Relaxed point defects in Th2CuN3 (Immm)

Each is one defect in a periodic cell, named by the atoms that it adds and removes. Nearby atoms may have rearranged, and its site needn't be the most stable one. Unless it was free, the lattice is the bulk crystal's, which may come from another functional.

One N vacancy (Cu9N26Th18), relaxed in r2SCAN:
53
Lattice="-5.5957 -5.1757 -6.8665 -5.5957 5.1757 -6.8665 5.5957 5.1757 -6.8665" pbc="T T T"
N -5.429 5.176 -18.538
N -3.73 3.476 -16.27
N -3.73 6.876 -16.27
Th -5.585 1.727 -15.679
Th -1.876 1.727 -15.679
Th -1.862 5.176 -15.696
Cu -7.47 3.387 -13.733
N -5.603 3.514 -13.733
Cu -3.73 3.451 -13.733
N -1.858 3.514 -13.733
N -1.858 6.837 -13.733
Th -5.585 1.727 -11.787
Th -1.876 1.727 -11.787
Th -1.862 5.176 -11.77
N -7.627 0 -11.671
N -3.73 0 -11.242
N -3.73 3.476 -11.196
N -0.067 3.527 -11.183
N -0.067 6.825 -11.183
N -3.73 6.876 -11.196
N -5.662 -1.649 -9.416
N -1.799 -1.649 -9.416
N -5.662 1.649 -9.416
N -1.799 1.649 -9.416
N 1.865 5.176 -9.358
Th -3.73 -3.38 -8.876
Th -3.73 0 -8.898
Th -3.73 3.38 -8.876
N -5.429 5.176 -8.928
N -2.032 5.176 -8.928
Th -0.003 0 -8.829
Th 0.011 3.449 -8.812
Th 3.719 3.449 -8.812
Cu -5.587 -1.789 -6.867
N -3.73 -1.706 -6.867
N -3.73 1.706 -6.867
N -0.008 1.662 -6.867
Cu 1.865 1.725 -6.867
Cu -5.587 1.789 -6.867
Cu -1.874 1.789 -6.867
Cu -5.499 5.176 -6.867
Cu -1.962 5.176 -6.867
N 0.02 5.176 -6.867
Cu 1.865 5.176 -6.867
N 3.71 5.176 -6.867
Th -3.73 -3.38 -4.857
Th -0.003 0 -4.904
Th -3.73 3.38 -4.857
Th 0.011 3.449 -4.921
Th 3.719 3.449 -4.921
Th -3.73 0 -4.835
N -1.799 -1.649 -4.317
N -1.799 1.649 -4.317
